Relaxed structures from a DFT study of these cases:
- an O vacancy near the interface of amorphous SiO2 on amorphous InGaZnO4
- an O vacancy with added 2 H near the interface of amorphous SiO2 on amorphous InGaZnO4

They can include metastable forms and reference structures, such as a clean host or a free molecule. Learned potentials proposed many of the starting structures, and made any amorphous part.

A periodic cell (Ga20H2In20O149Si35Zn20, charge +2), relaxed in r2SCAN:
246
Lattice="11 0 0 0 11 0 0 0 26.3236" pbc="T T T"
O 6.845 4.564 0.016
Si 9.258 10.147 0.133
O 7.566 10.02 0.222
O 6.657 1.928 0.432
O 4.574 10.327 0.355
O 9.71 0.602 0.537
O 1.517 7.51 0.524
O 4.586 3.804 0.562
Zn 0.434 5.828 0.584
Zn 8.771 2.206 0.664
O 2.022 2.608 0.709
Ga 6.232 0.198 0.781
O 1.851 10.46 0.772
In 5.396 5.832 0.931
O 9.545 6.033 1.085
O 6.726 7.442 1.173
O 9.943 9.07 1.171
Ga 0.789 8.876 1.837
Zn 2.929 3.991 1.904
In 1.67 1.118 2.13
In 8.676 7.595 2.056
O 9.015 3.234 2.272
O 0.997 4.86 2.276
Zn 4.42 9.561 2.434
O 6.034 10.958 2.572
O 4.252 5.514 2.668
O 2.408 8.578 2.834
Ga 10.591 3.787 2.967
O 3.337 0.05 3.145
O 0.552 10.455 3.122
O 5.981 3.054 3.169
O 10.712 7.623 3.185
O 3.088 2.655 3.315
O 0.473 2.249 3.531
Zn 7.799 2.644 3.616
Zn 3.438 7.097 3.567
In 4.863 1.393 3.757
Ga 5.507 4.687 3.818
O 8.043 8.675 3.821
Zn 0.645 6.079 3.93
O 4.916 8.354 3.917
O 7.02 5.781 4.007
Ga 2.102 10.013 4.119
Zn 7.194 10.43 4.097
O 8.421 0.929 4.385
O 10.168 4.745 4.58
Zn 6.546 7.563 4.604
In 10.558 0.716 4.671
O 2.303 6.291 4.929
Ga 2.389 2.371 5.002
In 9.847 8.353 4.951
O 5.624 0.009 5.306
O 1.794 0.652 5.336
O 4.764 4.87 5.493
O 7.242 3.297 5.641
O 2.599 9.102 5.646
O 4.245 2.24 5.692
In 8.212 5.215 5.662
Zn 4.697 9.233 5.755
O 10.799 9.941 5.805
O 1.784 3.697 6.16
Ga 3.065 5.072 6.203
O 0.135 7.134 6.221
O 10.151 1.977 6.338
Zn 10.786 3.827 6.304
O 8.532 7.285 6.297
In 7.996 1.44 6.49
Ga 1.875 7.627 6.497
O 5.993 7.922 6.572
Ga 5.53 3.572 6.686
Ga 4.6 0.827 6.91
O 8.181 10.346 6.868
In 1.918 10.575 7.232
O 9.43 4.949 7.414
O 3.097 6.5 7.399
Ga 7.518 8.675 7.444
O 4.184 10.115 7.488
O 6.034 1.794 7.604
Zn 9.988 10.007 7.585
O 6.546 4.995 7.651
Ga 10.033 6.816 7.7
O 2.932 1.286 7.895
O 3.943 3.996 7.87
Zn 5.24 6.643 7.888
O 1.625 8.667 8.222
Zn 10.374 1.79 8.384
O 8.483 2.339 8.406
Ga 2.448 2.941 8.396
O 0.28 0.09 8.507
O 9.263 8.371 8.53
O 0.628 3.297 8.721
Ga 7.896 4.097 8.657
O 0.385 6.224 8.908
O 6.778 9.213 9.077
Ga 6.48 1.51 9.438
In 2.349 6.974 9.433
O 4.439 7.538 9.493
In 4.725 9.585 9.489
Ga 10.822 4.671 9.675
Zn 4.74 4.057 9.754
O 6.527 3.35 9.93
O 4.987 0.575 9.997
O 8.979 4.788 10.038
Zn 0.936 9.571 9.969
O 3.111 2.891 10.219
In 8.408 9.744 10.264
O 7.722 0.694 10.521
O 3.549 5.474 10.599
O 2.804 9.993 10.709
O 6.573 6.446 10.86
O 10.349 10.174 10.906
In 3.212 0.991 11.047
O 1.412 7.86 11.184
O 0.597 4.806 11.365
Ga 8.01 5.561 11.447
Ga 4.846 6.603 11.382
H 7.049 8.022 11.442
O 9.857 2.272 11.486
Zn 2.439 4.127 11.533
In 7.837 2.355 11.836
Ga 10.648 0.669 11.949
O 7.472 8.783 11.926
H 9.075 6.684 11.97
O 1.358 1.384 12.091
O 4.681 8.323 12.151
O 5.828 2.185 12.339
Zn 10.637 3.632 12.629
In 0.479 6.63 12.574
O 7.72 4.28 12.684
In 2.7 8.905 12.691
O 3.743 0.787 13.145
O 4.707 5.469 13.096
Zn 8.568 7.819 13.257
Si 5.273 1.22 13.53
O 2.564 3.993 13.471
O 2.381 6.707 13.457
O 9.758 10.765 13.465
O 10.394 8.174 13.629
Ga 5.675 8.981 13.575
O 6.204 10.806 13.593
O 10.334 5.301 13.694
O 1.294 9.994 13.78
Si 3.277 5.425 13.932
In 6.088 3.958 14.001
In 2.026 1.874 14.055
O 8.308 2.005 14.136
O 10.951 2.501 14.168
Si 10.777 9.665 14.178
Zn 7.965 0.134 14.32
O 6.949 7.873 14.387
O 4.096 9.104 14.6
O 5.339 2.193 14.803
Si 9.595 2.437 15.057
Si 9.88 5.335 15.257
O 6.428 5.347 15.405
O 3.539 5.486 15.514
O 8.792 6.53 15.46
O 9.239 3.903 15.649
Si 7.168 6.718 15.6
O 10.345 9.789 15.752
O 2.226 1.954 16.021
O 0.197 5.597 16.133
O 9.885 1.375 16.242
Si 4.11 9.609 16.16
O 5.445 10.533 16.286
O 7.954 10.731 16.433
O 2.8 10.444 16.558
Si 9.596 10.859 16.713
O 6.741 7.397 16.996
O 4.499 3.626 17.058
Si 3.707 5.02 17.058
Si 2.536 0.929 17.203
O 4.309 8.399 17.191
Si 6.555 0.107 17.294
O 6.38 1.698 17.488
O 2.213 4.925 17.693
Si 0.682 5.455 17.664
Si 5.386 7.421 17.901
Si 5.021 2.449 18.015
O 4.624 6.008 17.962
O 3.847 1.335 18.083
O 1.298 0.85 18.231
O 9.97 10.648 18.246
O 0.581 6.953 18.279
O 10.688 4.47 18.483
O 6.567 10.401 18.737
Si 10.957 0.655 19.087
O 10.111 2.018 19.263
O 5.869 7.968 19.355
O 5.374 3.068 19.467
O 2.597 8.025 19.61
Si 1.129 7.35 19.736
Si 10.391 3.522 19.765
Si 5.919 9.504 19.927
O 4.369 9.861 20.247
O 3.145 4.084 20.432
O 0.307 0.029 20.517
O 0.166 8.402 20.499
O 1.252 5.993 20.59
O 0.694 3.453 20.713
Si 4.713 3.853 20.704
O 9.14 4.059 20.663
Si 3.341 8.768 20.847
O 5.346 5.333 20.924
Si 1.773 4.566 21.112
O 6.698 9.729 21.312
Si 0.634 9.702 21.363
O 4.058 7.618 21.747
O 2.214 9.55 21.701
O 4.899 2.991 22.056
Si 5.044 6.391 22.11
Si 8.803 3.968 22.245
O 7.492 3.071 22.511
O 6.471 7.016 22.496
O 1.932 4.734 22.704
O 10.865 9.798 22.762
Si 6.755 10.38 22.816
O 6.07 0.842 22.874
O 8.55 5.437 22.925
O 8.908 8.07 22.879
Si 6.082 2.44 23.004
O 10.109 3.418 23.021
O 8.346 10.635 23.067
Si 7.885 6.883 23.22
O 4.395 5.553 23.368
Si 9.441 9.511 23.424
Si 2.933 5.062 23.911
O 6.099 9.444 23.949
O 5.752 2.898 24.528
Si 10.521 3.442 24.588
O 0.695 2.347 24.788
O 2.953 3.688 24.786
O 2.393 6.342 24.766
O 7.632 6.895 24.84
O 9.647 9.516 25.021
O 2.821 9.108 25.12
O 2.958 0.942 25.209
O 10.871 4.932 25.196
Si 2.188 2.394 25.421
O 9.1 3.179 25.372
In 8.699 5.274 25.727
Si 2.745 7.589 25.741
In 6.288 8.408 25.664
Si 3.033 10.49 25.971
Si 5.895 3.241 26.097
O 4.309 7.342 26.248

A periodic cell (Ga20H2In20O149Si35Zn20, charge +4), relaxed in r2SCAN:
246
Lattice="11 0 0 0 11 0 0 0 26.3236" pbc="T T T"
O 6.869 4.566 0.005
Si 9.381 10.096 0.109
O 7.712 10.093 0.205
O 4.648 10.305 0.303
O 6.75 1.925 0.392
Zn 8.798 2.116 0.388
O 9.943 0.571 0.548
Zn 0.547 5.791 0.461
O 1.662 7.44 0.535
O 4.647 3.717 0.646
Ga 6.267 0.186 0.71
O 1.968 2.428 0.661
O 1.904 10.323 0.715
In 5.467 5.832 0.996
O 9.652 5.998 1.028
O 6.769 7.49 1.149
O 10.071 9.042 1.136
In 0.84 0.886 1.585
O 9.16 3.262 1.918
Zn 2.965 3.677 1.889
In 8.743 7.576 1.916
Ga 1.001 8.723 1.852
O 1.16 4.788 2.128
O 6.143 10.998 2.506
Zn 4.563 9.64 2.56
Ga 10.719 3.758 2.727
O 4.357 5.605 2.715
O 2.693 8.651 2.818
Zn 7.981 2.506 3.145
O 10.991 7.533 3.072
O 0.603 10.335 3.103
O 0.457 2.138 3.22
O 3.559 0.153 3.312
O 6.241 3.029 3.509
O 3.487 3.023 3.616
Zn 3.703 7.205 3.679
O 8.241 8.665 3.654
Zn 0.945 5.987 3.76
Zn 7.454 10.407 3.825
Ga 5.441 4.64 3.87
O 6.973 5.782 3.911
In 5.063 1.384 3.968
Ga 2.232 10.154 4.034
O 5.158 8.473 4.144
O 8.574 1.011 4.204
O 10.36 4.64 4.378
In 10.641 0.81 4.667
Zn 6.826 7.587 4.745
In 10.059 8.33 4.762
O 2.447 6.34 4.934
Ga 2.61 2.375 5.078
In 8.468 5.162 5.198
O 6.255 0.098 5.28
O 1.72 0.775 5.323
O 4.805 4.845 5.602
O 2.577 9.248 5.621
Zn 5.038 9.524 5.817
O 10.562 10.026 5.767
O 4.28 2.038 5.948
O 8.659 7.149 5.9
O 1.792 3.699 6.148
O 7.417 3.564 6.176
Zn 10.845 3.751 6.207
Ga 3.072 5.081 6.249
O 0.267 7.216 6.169
In 7.816 1.359 6.311
O 10.008 1.995 6.35
Ga 2.004 7.704 6.437
Ga 5.526 3.647 6.846
O 6.157 8.035 6.787
O 9.537 4.972 7.205
In 1.879 10.623 7.15
O 3.16 6.562 7.416
Ga 10.053 6.825 7.502
O 4.306 10.197 7.495
O 8.035 10.604 7.548
Ga 4.491 1.027 7.612
Zn 9.928 10.038 7.568
O 6.083 1.978 7.675
Ga 7.46 8.837 7.786
O 3.768 3.984 7.902
Zn 5.194 6.721 7.911
O 2.719 1.281 8.145
Ga 8.035 4.175 8.081
O 6.285 5.018 8.082
O 1.707 8.756 8.217
O 0.247 0.105 8.446
Zn 10.276 1.776 8.373
O 9.212 8.305 8.362
Ga 2.281 2.995 8.515
O 8.428 2.401 8.584
O 0.483 3.333 8.806
O 0.322 6.289 8.873
Ga 6.821 1.61 9.414
In 2.281 7.052 9.41
O 5.076 0.717 9.619
O 4.41 7.594 9.605
O 6.853 8.876 9.588
In 4.783 9.623 9.56
Zn 4.638 4.166 9.694
Ga 10.675 4.776 9.664
O 8.795 4.98 9.789
Zn 1.086 9.783 9.927
O 6.354 3.344 10.202
O 3.073 2.98 10.285
H 6.669 7.094 10.397
In 8.64 9.633 10.417
O 3.382 5.546 10.625
O 7.7 0.516 10.67
O 2.965 10.191 10.736
H 8.816 7.032 10.827
Ga 7.354 4.725 10.916
O 10.504 10.341 10.915
O 6.436 6.36 11.015
In 3.498 1.155 11.115
O 1.485 8.073 11.171
O 0.391 4.934 11.396
Zn 2.225 4.162 11.548
Ga 4.602 6.689 11.48
O 9.075 7.698 11.481
O 9.681 2.349 11.584
Ga 10.677 0.837 11.964
O 1.391 1.549 12.061
In 7.703 2.019 12.145
O 5.582 1.752 12.203
O 4.653 8.392 12.277
In 0.406 6.843 12.46
O 7.512 4.123 12.631
Zn 10.323 3.834 12.66
In 2.676 9.199 12.711
O 4.61 5.503 13.101
O 3.618 0.543 13.291
O 2.278 6.734 13.41
Zn 8.684 7.416 13.407
O 9.62 10.792 13.413
O 2.466 4.026 13.477
Si 5.147 1.04 13.594
O 9.968 5.593 13.642
O 10.414 8.234 13.744
O 6.155 10.672 13.733
Ga 5.515 8.89 13.835
O 1.18 10.207 13.761
Si 3.149 5.465 13.924
In 1.886 1.913 14.053
O 10.791 2.618 14.142
In 5.948 4.017 14.081
Si 10.687 9.769 14.176
O 8.162 1.95 14.274
O 6.969 7.83 14.297
Zn 7.918 0.033 14.484
O 5.285 2.184 14.71
O 3.959 9.039 14.788
Si 9.483 2.497 15.099
Si 9.773 5.429 15.286
O 6.415 5.388 15.436
O 3.502 5.544 15.489
O 9.1 3.993 15.597
Si 7.096 6.783 15.646
O 8.729 6.636 15.652
O 10.277 9.927 15.751
O 2.204 2.074 15.988
O 0.16 5.588 16.067
O 9.806 1.478 16.305
Si 3.987 9.664 16.313
O 5.369 10.538 16.367
O 7.907 10.754 16.517
O 2.698 10.562 16.6
Si 9.555 10.948 16.774
O 6.527 7.573 16.91
O 4.531 3.686 16.985
Si 3.675 5.048 17.028
Si 2.467 1.071 17.204
Si 6.494 0.131 17.362
O 4.139 8.511 17.406
O 6.332 1.727 17.482
O 2.182 4.881 17.635
Si 0.662 5.444 17.614
O 4.561 6.051 17.946
Si 4.996 2.523 18.001
Si 5.267 7.492 17.959
O 3.786 1.452 18.078
O 1.212 1.053 18.2
O 0.617 6.929 18.257
O 9.967 10.701 18.284
O 10.646 4.466 18.409
O 6.525 10.447 18.807
Si 10.934 0.74 19.114
O 10.02 2.051 19.323
O 5.361 3.161 19.433
O 5.874 7.977 19.383
Si 10.365 3.57 19.736
Si 1.123 7.344 19.733
O 2.622 7.957 19.668
Si 5.908 9.508 19.984
O 4.358 9.844 20.302
O 3.159 4.197 20.428
O 0.17 8.458 20.416
O 0.396 0.087 20.492
O 0.71 3.474 20.625
O 9.136 4.168 20.624
O 1.169 6.015 20.645
Si 4.721 3.918 20.699
O 5.399 5.374 20.942
Si 3.342 8.737 20.898
Si 1.756 4.588 21.106
Si 0.651 9.731 21.315
O 6.707 9.718 21.357
O 2.204 9.525 21.722
O 4.076 7.617 21.817
O 4.906 3.017 22.028
Si 8.814 4.008 22.201
Si 5.066 6.39 22.156
O 7.503 3.113 22.479
O 6.474 7.018 22.605
O 1.925 4.662 22.71
O 10.852 9.847 22.69
Si 6.763 10.412 22.84
O 6.085 0.876 22.851
O 10.16 3.43 22.895
O 8.917 8.1 22.867
Si 6.095 2.474 22.975
O 8.589 5.449 22.954
O 8.35 10.666 23.109
Si 7.929 6.897 23.25
O 4.4 5.499 23.366
Si 9.463 9.541 23.391
Si 2.944 5.001 23.902
O 6.1 9.516 24.001
O 5.771 2.911 24.517
Si 10.57 3.417 24.456
O 0.715 2.293 24.702
O 2.978 3.636 24.805
O 2.402 6.279 24.763
O 7.74 6.922 24.878
O 9.769 9.556 24.978
O 2.968 0.863 25.15
O 10.907 4.872 25.137
O 2.924 9.037 25.081
O 9.112 3.139 25.179
Si 2.205 2.315 25.364
In 6.305 8.387 25.636
In 8.749 5.222 25.69
Si 2.849 7.524 25.703
Si 3.11 10.425 25.929
Si 5.926 3.238 26.085
O 4.414 7.247 26.158

A periodic cell (Ga20H2In20O149Si35Zn20), relaxed in r2SCAN:
246
Lattice="11 0 0 0 11 0 0 0 26.3236" pbc="T T T"
O 6.853 4.593 0
O 7.6 10.023 0.127
Si 9.292 10.124 0.081
O 4.648 10.335 0.221
O 9.735 0.599 0.402
O 6.699 1.948 0.373
Zn 0.488 5.837 0.548
O 1.535 7.534 0.481
Zn 8.821 2.193 0.648
O 4.606 3.812 0.563
Ga 6.267 0.216 0.691
O 2.099 2.587 0.704
O 1.961 10.486 0.765
In 5.405 5.852 0.95
O 9.605 6.054 1.045
O 6.73 7.468 1.166
O 9.97 9.091 1.16
Ga 0.866 8.851 1.848
Zn 2.987 3.973 1.951
In 8.711 7.583 2.024
In 1.831 1.115 2.166
O 9.035 3.335 2.169
O 1.082 4.857 2.204
Zn 4.538 9.541 2.449
O 6.091 10.918 2.463
O 4.296 5.513 2.69
O 2.58 8.568 2.769
Ga 10.651 3.789 2.871
O 6.029 3.019 3.143
O 10.878 7.612 3.122
O 0.684 10.406 3.102
O 3.481 0.043 3.204
O 0.461 2.211 3.345
O 3.169 2.64 3.384
Zn 7.883 2.672 3.545
Zn 3.59 7.13 3.64
Ga 5.579 4.663 3.798
O 8.153 8.61 3.785
Zn 7.407 10.397 3.832
In 5.024 1.34 3.886
Zn 0.803 6.054 3.87
O 7.054 5.802 3.982
O 5.032 8.414 4.013
Ga 2.226 9.967 4.082
O 8.577 0.929 4.202
O 10.283 4.761 4.492
In 10.661 0.733 4.606
Zn 6.647 7.571 4.697
O 2.41 6.3 4.943
In 9.968 8.286 4.901
Ga 2.565 2.36 5.111
O 6.132 0.042 5.206
O 1.806 0.69 5.31
O 7.359 3.302 5.544
O 4.807 4.774 5.472
In 8.334 5.204 5.574
O 2.67 9.133 5.639
O 4.3 2.081 5.839
Zn 4.976 9.477 5.756
O 10.74 9.96 5.755
O 1.858 3.713 6.181
Zn 10.868 3.814 6.195
Ga 3.148 5.077 6.248
O 0.245 7.136 6.227
In 7.96 1.317 6.288
O 10.164 1.997 6.257
O 8.617 7.27 6.279
Ga 1.99 7.646 6.488
Ga 5.673 3.599 6.67
O 6.072 7.989 6.669
In 1.995 10.619 7.157
O 8.175 10.453 7.287
O 9.53 4.902 7.378
O 3.19 6.521 7.424
O 4.253 10.25 7.417
Ga 4.544 1.071 7.51
O 6.186 1.925 7.514
O 6.647 4.984 7.641
Ga 7.609 8.652 7.551
Zn 10.069 10.011 7.559
Ga 10.104 6.789 7.667
O 4.043 4.027 7.933
Zn 5.296 6.673 7.96
O 2.811 1.373 8.11
O 1.736 8.726 8.21
Zn 10.482 1.824 8.251
O 0.372 0.122 8.408
O 8.556 2.273 8.369
O 9.364 8.348 8.519
Ga 2.516 3.095 8.579
Ga 8.041 4.086 8.577
O 0.683 3.322 8.862
O 0.402 6.259 8.943
Ga 6.892 1.504 9.254
O 6.886 8.986 9.295
In 2.329 7.045 9.444
In 4.855 9.619 9.404
O 5.148 0.716 9.517
O 4.435 7.614 9.556
Ga 10.827 4.717 9.726
Zn 4.989 4.231 9.806
Zn 1.153 9.76 9.91
O 6.741 3.267 9.95
O 8.967 4.909 10.014
In 8.65 9.751 10.166
O 3.365 3.051 10.326
O 7.776 0.605 10.621
O 6.113 5.804 10.603
O 3.316 5.661 10.727
O 3.064 10.164 10.706
O 10.542 10.335 10.796
In 3.611 1.141 11.069
O 1.487 8.062 11.214
Ga 7.745 5.496 11.312
O 9.816 2.422 11.429
O 0.573 4.902 11.426
Ga 4.717 6.702 11.381
Zn 2.415 4.162 11.583
Ga 10.769 0.875 11.774
In 7.734 2.409 11.771
H 8.504 6.792 11.899
H 6.946 9.09 11.874
O 1.495 1.537 11.981
O 5.661 1.848 12.17
O 7.86 9.236 12.173
O 4.825 8.364 12.294
In 0.544 6.745 12.549
Zn 10.529 3.764 12.628
In 2.77 9.114 12.645
O 7.573 4.296 12.686
O 4.67 5.518 13.18
O 3.688 0.644 13.273
Zn 8.53 7.709 13.329
O 9.969 10.923 13.294
Zn 8.028 10.944 13.373
O 2.522 4.04 13.538
O 2.36 6.77 13.528
O 10.35 8.254 13.494
Si 5.229 1.129 13.569
O 10.191 5.463 13.644
O 6.127 10.714 13.739
O 8.22 1.845 13.917
Ga 5.54 8.931 13.923
O 1.344 10.004 13.862
In 1.966 1.893 13.997
Si 3.225 5.474 13.983
O 10.872 2.539 14.105
In 6.014 4.054 14.062
Si 10.784 9.73 14.072
O 6.913 7.806 14.463
O 5.345 2.244 14.712
O 3.946 9.02 14.803
Si 9.45 2.351 14.879
Si 9.777 5.28 15.209
O 9.042 3.848 15.415
O 6.388 5.328 15.559
O 3.497 5.549 15.573
O 8.754 6.502 15.585
O 10.168 9.8 15.589
Si 7.132 6.7 15.715
O 2.267 1.945 15.954
O 9.7 1.362 16.128
O 0.108 5.389 16.106
Si 3.969 9.606 16.331
O 5.296 10.539 16.377
O 7.844 10.618 16.596
Si 9.45 10.838 16.61
O 2.659 10.437 16.733
O 4.484 3.637 17.042
Si 3.663 5.015 17.085
O 6.654 7.423 17.072
Si 2.473 0.997 17.21
Si 6.476 0.084 17.335
O 4.213 8.415 17.374
O 6.324 1.689 17.481
Si 0.617 5.331 17.635
O 2.163 4.848 17.696
Si 4.987 2.455 18.008
O 4.555 5.992 18.033
Si 5.312 7.411 17.999
O 3.782 1.383 18.104
O 10.028 10.634 18.095
O 1.213 1.102 18.203
O 0.508 6.841 18.233
O 10.639 4.351 18.476
O 6.397 10.436 18.811
Si 10.907 0.65 19.006
O 9.982 1.937 19.334
O 5.822 7.949 19.447
O 5.352 3.078 19.456
O 2.511 7.927 19.616
Si 1.036 7.257 19.698
Si 10.341 3.441 19.784
Si 5.814 9.502 19.984
O 4.251 9.801 20.3
O 3.113 4.066 20.429
O 0.064 8.318 20.439
O 0.343 10.933 20.369
O 1.142 5.906 20.564
O 0.669 3.365 20.705
Si 4.684 3.838 20.699
O 9.118 4.046 20.672
O 5.325 5.312 20.915
Si 3.243 8.675 20.861
Si 1.723 4.507 21.106
Si 0.546 9.632 21.281
O 6.617 9.756 21.345
O 2.095 9.423 21.71
O 3.985 7.545 21.754
O 4.882 2.966 22.04
Si 5.016 6.357 22.112
Si 8.782 3.95 22.255
O 7.479 3.035 22.504
O 6.434 6.999 22.489
O 10.741 9.832 22.641
O 1.906 4.713 22.689
O 8.859 8.054 22.834
O 6.014 0.842 22.937
O 8.51 5.42 22.912
Si 6.677 10.372 22.859
Si 6.057 2.443 23.016
O 10.106 3.414 23.008
O 8.263 10.609 23.137
Si 7.849 6.868 23.219
O 4.381 5.505 23.356
Si 9.386 9.488 23.405
Si 2.906 5.06 23.9
O 6 9.401 23.934
O 5.736 2.953 24.516
Si 10.534 3.451 24.577
O 2.379 6.374 24.704
O 0.707 2.358 24.79
O 2.943 3.703 24.782
O 7.625 6.9 24.833
O 9.698 9.45 24.98
O 2.974 0.951 25.139
O 2.834 9.121 25.069
O 10.893 4.944 25.156
O 9.111 3.196 25.349
Si 2.206 2.391 25.42
In 8.712 5.28 25.732
Si 2.756 7.607 25.698
In 6.251 8.422 25.676
Si 3.086 10.504 25.918
Si 5.912 3.268 26.093
O 4.31 7.325 26.199

A periodic cell (Ga20H2In20O149Si35Zn20), relaxed in r2SCAN:
246
Lattice="11 0 0 0 11 0 0 0 26.3236" pbc="T T T"
O 4.75 10.323 0.046
Si 9.314 10.091 0.106
O 7.623 9.999 0.163
O 9.776 0.565 0.409
O 6.729 1.916 0.407
O 1.543 7.503 0.499
Zn 8.848 2.157 0.606
O 4.633 3.766 0.565
Zn 0.468 5.801 0.558
Ga 6.277 0.182 0.722
O 2.146 2.534 0.708
O 2.098 10.461 0.796
In 5.402 5.824 0.936
O 9.573 6.037 0.999
O 6.67 7.477 1.146
O 9.989 9.054 1.184
In 8.653 7.562 1.948
Ga 0.897 8.742 1.899
Zn 3.001 3.904 1.964
In 1.892 1.035 2.183
O 9.047 3.268 2.162
O 1.075 4.768 2.178
O 6.052 10.816 2.484
O 4.29 5.436 2.676
Zn 4.607 9.41 2.663
Ga 10.69 3.653 2.842
O 2.675 8.482 2.818
O 10.934 7.509 3.099
O 0.717 10.279 3.136
O 6.004 2.893 3.158
O 0.455 2.059 3.315
O 3.506 10.959 3.313
O 3.145 2.567 3.432
Zn 7.861 2.529 3.465
Zn 3.652 7.028 3.721
O 8.155 8.559 3.709
Ga 5.562 4.56 3.777
Zn 7.41 10.314 3.837
O 7.025 5.683 3.906
Zn 0.812 5.944 3.868
In 5.032 1.248 3.991
Ga 2.242 9.87 4.133
O 8.554 0.859 4.206
O 5.112 8.265 4.218
O 10.37 4.579 4.484
In 10.636 0.635 4.627
In 9.962 8.205 4.829
O 2.406 6.188 4.945
Zn 6.815 7.445 4.856
Ga 2.541 2.243 5.154
O 6.182 10.937 5.271
O 1.737 0.594 5.391
In 8.413 4.978 5.369
O 4.777 4.633 5.45
O 7.306 3.188 5.577
O 2.62 9.056 5.704
O 10.469 9.906 5.805
O 4.239 1.922 5.918
O 8.604 6.981 5.926
Zn 5.024 9.381 5.908
O 0.207 7.043 6.162
In 7.923 1.225 6.322
O 10.121 1.894 6.281
O 1.864 3.593 6.277
Zn 10.867 3.689 6.271
Ga 3.146 4.998 6.256
Ga 1.928 7.551 6.5
Ga 5.655 3.524 6.701
O 6.161 7.96 6.865
In 1.972 10.536 7.246
O 9.464 4.785 7.335
O 3.133 6.441 7.428
Ga 9.976 6.668 7.525
O 4.227 10.16 7.541
Ga 4.506 0.984 7.649
O 6.134 1.858 7.579
O 8.028 10.553 7.647
O 6.547 4.909 7.711
Zn 9.943 9.903 7.673
O 4.017 3.962 7.92
Ga 7.463 8.771 7.89
Zn 5.297 6.572 8.022
O 1.609 8.648 8.209
O 2.761 1.297 8.281
Zn 10.416 1.716 8.288
O 9.19 8.163 8.343
O 8.529 2.223 8.405
O 0.301 0.014 8.473
Ga 2.437 3.088 8.489
Ga 7.994 4.034 8.564
O 0.6 3.268 8.817
O 0.317 6.211 8.854
Ga 6.905 1.415 9.29
In 2.229 7.019 9.416
O 4.359 7.534 9.506
O 5.088 0.675 9.642
O 6.799 8.92 9.631
In 4.752 9.558 9.649
Ga 10.746 4.687 9.657
Zn 5.018 4.071 9.785
O 6.752 3.206 9.954
O 8.896 4.941 9.968
Zn 0.943 9.681 9.957
O 3.291 3.116 10.284
O 6.009 5.705 10.608
In 8.337 9.725 10.742
O 2.88 10.114 10.723
O 7.623 0.646 10.813
In 3.261 1.136 10.909
O 3.058 5.815 10.908
O 10.33 10.291 10.881
O 1.319 8.099 11.237
Ga 7.696 5.544 11.272
Ga 4.638 6.679 11.341
O 9.724 2.422 11.432
O 0.471 4.822 11.371
Zn 2.344 4.149 11.574
Ga 10.647 0.873 11.784
In 7.688 2.487 11.833
H 8.435 6.917 11.846
O 1.339 1.605 11.946
O 4.765 8.429 12.064
O 5.668 2.394 12.387
In 0.583 6.638 12.447
Zn 10.405 3.777 12.619
O 7.667 4.424 12.716
In 2.753 9.036 12.696
O 7.665 9.328 12.745
O 3.601 0.94 13.069
O 4.604 5.604 13.164
Zn 8.387 7.659 13.396
O 9.945 10.991 13.398
O 2.417 4.162 13.538
Ga 5.769 9.1 13.507
O 5.986 0.008 13.625
Si 5.097 1.388 13.557
O 10.212 5.534 13.639
O 2.291 6.882 13.602
Zn 7.946 0.065 13.715
O 1.377 10.111 13.842
O 10.388 8.301 13.87
In 1.932 2.018 13.979
In 5.935 4.071 13.962
Si 3.183 5.563 13.991
O 8.208 1.959 14.072
O 10.841 2.639 14.135
Si 10.854 9.94 14.211
O 6.645 7.665 14.403
O 4.106 9.177 14.522
H 10.457 7.856 14.734
O 5.072 2.367 14.823
Si 9.465 2.461 14.984
Si 9.749 5.376 15.195
O 8.667 6.602 15.404
O 9.087 3.956 15.525
O 6.412 5.199 15.56
O 3.48 5.593 15.574
Si 7 6.651 15.641
O 10.36 9.978 15.758
O 2.102 1.958 15.965
O 0.037 5.66 16.119
Si 4.077 9.642 16.087
O 9.764 1.5 16.248
O 5.396 10.557 16.285
O 2.758 10.459 16.514
O 7.906 10.728 16.505
Si 9.499 10.979 16.715
Si 2.48 0.95 17.136
O 4.4 3.692 17.117
Si 3.605 5.072 17.097
O 6.66 7.333 17.058
O 4.248 8.404 17.101
Si 6.512 0.152 17.264
O 6.324 1.751 17.419
Si 0.573 5.492 17.639
O 2.084 4.923 17.664
Si 5.277 7.456 17.907
O 3.795 1.357 18.013
Si 4.968 2.47 17.979
O 4.466 6.07 18.044
O 1.273 0.879 18.21
O 0.55 6.996 18.25
O 9.93 10.722 18.235
O 10.568 4.535 18.474
O 6.466 10.504 18.742
Si 10.941 0.691 19.072
O 10.096 2.055 19.273
O 5.766 8.049 19.339
O 5.352 3.023 19.457
O 2.588 8.1 19.575
Si 1.136 7.388 19.697
Si 10.341 3.567 19.758
Si 5.873 9.577 19.92
O 4.34 9.928 20.323
O 3.132 4.036 20.414
O 0.306 0.044 20.493
O 1.313 6.028 20.537
O 0.152 8.413 20.467
O 0.666 3.518 20.669
Si 4.704 3.822 20.689
O 9.105 4.091 20.678
O 5.311 5.315 20.881
Si 3.326 8.791 20.853
Si 1.779 4.588 21.08
Si 0.612 9.712 21.342
O 6.729 9.764 21.263
O 4.043 7.607 21.708
O 2.181 9.537 21.712
O 4.915 2.979 22.048
Si 5.033 6.38 22.071
Si 8.803 3.959 22.267
O 6.481 6.973 22.416
O 7.507 3.038 22.511
O 1.933 4.743 22.67
O 10.832 9.798 22.728
O 8.901 8.037 22.839
Si 6.758 10.358 22.792
O 6.074 0.822 22.874
Si 6.089 2.421 23.007
O 10.138 3.409 22.991
O 8.534 5.411 22.981
O 8.341 10.604 23.097
Si 7.856 6.878 23.22
O 4.389 5.552 23.331
Si 9.434 9.466 23.422
O 6.094 9.355 23.842
Si 2.926 5.072 23.891
O 5.768 2.883 24.525
Si 10.558 3.441 24.564
O 2.372 6.368 24.704
O 0.734 2.358 24.794
O 2.963 3.708 24.772
O 7.585 6.914 24.826
O 9.694 9.41 25.003
O 2.989 0.94 25.107
O 10.901 4.935 25.145
O 2.833 9.104 25.063
O 9.129 3.174 25.323
Si 2.239 2.381 25.417
In 8.706 5.269 25.662
Si 2.753 7.595 25.701
In 6.2 8.46 25.654
Si 3.15 10.495 25.886
Si 5.941 3.226 26.098
O 4.305 7.301 26.186
O 6.867 4.567 26.31
